Relaxed crystal structures

VBSeS3 (C2/m), relaxed in r2SCAN+rVV10:
{"group": "C2/m", "cell": {"a": 15.578, "b": 3.175, "c": 9.006, "beta": 96.65}, "sites": [["V", "4i", 0.2037, 0, 0.1053], ["B", "4i", 0.3982, 0, 0.6926], ["Se", "4i", 0.4267, 0, 0.4723], ["S", "4i", 0.0559, 0, 0.1972], ["S", "4i", 0.2757, 0, 0.6943], ["S", "4i", 0.3478, 0, 0.0748]]}

VBSeS3 (P-1), relaxed in r2SCAN+rVV10:
{"group": "P-1", "cell": {"a": 5.684, "b": 5.703, "c": 8.626, "alpha": 79.7, "beta": 78.53, "gamma": 60.23}, "sites": [["V", "2i", 0.1541, 0.1573, 0.0029], ["B", "2i", 0.4567, 0.4616, 0.2121], ["Se", "2i", 0.4131, 0.3774, 0.4637], ["S", "2i", 0.1311, 0.7993, 0.1786], ["S", "2i", 0.2104, 0.5247, 0.8422], ["S", "2i", 0.4654, 0.1444, 0.1641]]}

VBS3 (R-3), relaxed in r2SCAN+rVV10:
{"group": "R-3", "cell": {"a": 5.667, "c": 18.538}, "sites": [["V", "6c", 0, 0, 0.3332], ["B", "6c", 0, 0, 0.0732], ["S", "18f", 0.32, -0.0007, 0.0796]]}

VBSeS3 (P-1), relaxed in r2SCAN+rVV10:
{"group": "P-1", "cell": {"a": 6.882, "b": 6.293, "c": 11.533, "alpha": 77.62, "beta": 94.84, "gamma": 102.69}, "sites": [["V", "2i", 0.1122, 0.379, 0.0932], ["V", "2i", 0.1118, 0.8521, 0.0907], ["S", "2i", 0.1506, 0.4548, 0.8914], ["S", "2i", 0.1385, 0.9517, 0.891], ["S", "2i", 0.3652, 0.1634, 0.1206], ["S", "2i", 0.3827, 0.6653, 0.1286], ["S", "2i", 0.1444, 0.2852, 0.318], ["S", "2i", 0.1769, 0.7888, 0.3308], ["B", "2i", 0.3186, 0.1018, 0.2847], ["B", "2i", 0.3125, 0.5784, 0.2897], ["Se", "2i", 0.5938, 0.1866, 0.3771], ["Se", "2i", 0.5835, 0.5377, 0.3975]]}

VBSeS3 (P-1), relaxed in r2SCAN+rVV10:
{"group": "P-1", "cell": {"a": 7.932, "b": 6.343, "c": 9.028, "alpha": 89.97, "beta": 96.58, "gamma": 78.47}, "sites": [["V", "2i", 0.9063, 0.4119, 0.1077], ["V", "2i", 0.9096, 0.8845, 0.1033], ["S", "2i", 0.1969, 0.3273, 0.079], ["S", "2i", 0.1941, 0.8254, 0.0697], ["S", "2i", 0.6118, 0.4736, 0.1988], ["S", "2i", 0.612, 0.9707, 0.1977], ["S", "2i", 0.9505, 0.1361, 0.3018], ["S", "2i", 0.9506, 0.6387, 0.3108], ["B", "2i", 0.7072, 0.1973, 0.306], ["B", "2i", 0.704, 0.6999, 0.3093], ["Se", "2i", 0.649, 0.2114, 0.5269], ["Se", "2i", 0.645, 0.715, 0.5291]]}

VBSeS3 (C2/m), relaxed in r2SCAN+rVV10:
{"group": "C2/m", "cell": {"a": 15.679, "b": 3.155, "c": 12.572, "beta": 134.79}, "sites": [["V", "4i", 0.2527, 0, 0.102], ["S", "4i", 0.387, 0, 0.0819], ["S", "4i", 0.147, 0, 0.1883], ["S", "4i", 0.8702, 0, 0.3032], ["B", "4i", 0.747, 0, 0.3004], ["Se", "4i", 0.8267, 0, 0.5212]]}

VBSeS3 (C2/m), relaxed in r2SCAN+rVV10:
{"group": "C2/m", "cell": {"a": 23.04, "b": 3.174, "c": 5.796, "beta": 92.64}, "sites": [["V", "4i", 0.3044, 0, 0.0591], ["S", "4i", 0.2467, 0, 0.7353], ["S", "4i", 0.3733, 0, 0.4356], ["S", "4i", 0.872, 0, 0.929], ["B", "4i", 0.8938, 0, 0.6098], ["Se", "4i", 0.9847, 0, 0.6839]]}

VBSeS3 (C2/m), relaxed in r2SCAN+rVV10:
{"group": "C2/m", "cell": {"a": 15.656, "b": 3.245, "c": 9.008, "beta": 93.83}, "sites": [["V", "4i", 0.2009, 0, 0.1039], ["S", "4i", 0.3446, 0, 0.074], ["Se", "4i", 0.0438, 0, 0.1929], ["S", "4i", 0.715, 0, 0.3023], ["B", "4i", 0.5939, 0, 0.3143], ["S", "4i", 0.5645, 0, 0.5163]]}

VBSeS3 (C2/m), relaxed in r2SCAN+rVV10:
{"group": "C2/m", "cell": {"a": 12.954, "b": 3.179, "c": 10.984, "beta": 88.17}, "sites": [["V", "4i", 0.2032, 0, 0.1019], ["S", "4i", 0.3697, 0, 0.026], ["S", "4i", 0.0359, 0, 0.2305], ["S", "4i", 0.7429, 0, 0.2567], ["B", "4i", 0.5995, 0, 0.302], ["Se", "4i", 0.5879, 0, 0.491]]}

VBSeS3 (C2/m), relaxed in r2SCAN+rVV10:
{"group": "C2/m", "cell": {"a": 15.613, "b": 3.177, "c": 18.014, "beta": 97.32}, "sites": [["V", "2a", 0, 0, 0], ["V", "2c", 0, 0, 0.5], ["V", "4i", 0.4079, 0, 0.6136], ["S", "4i", 0.5218, 0, 0.0993], ["S", "4i", 0.8523, 0, 0.0376], ["B", "4i", 0.3982, 0, 0.0939], ["Se", "4i", 0.3668, 0, 0.2031], ["S", "4i", 0.5474, 0, 0.5949], ["S", "4i", 0.8544, 0, 0.5265], ["S", "4i", 0.9293, 0, 0.7144], ["S", "4i", 0.2603, 0, 0.6617], ["B", "4i", 0.8073, 0, 0.7166], ["Se", "4i", 0.7794, 0, 0.8269]]}
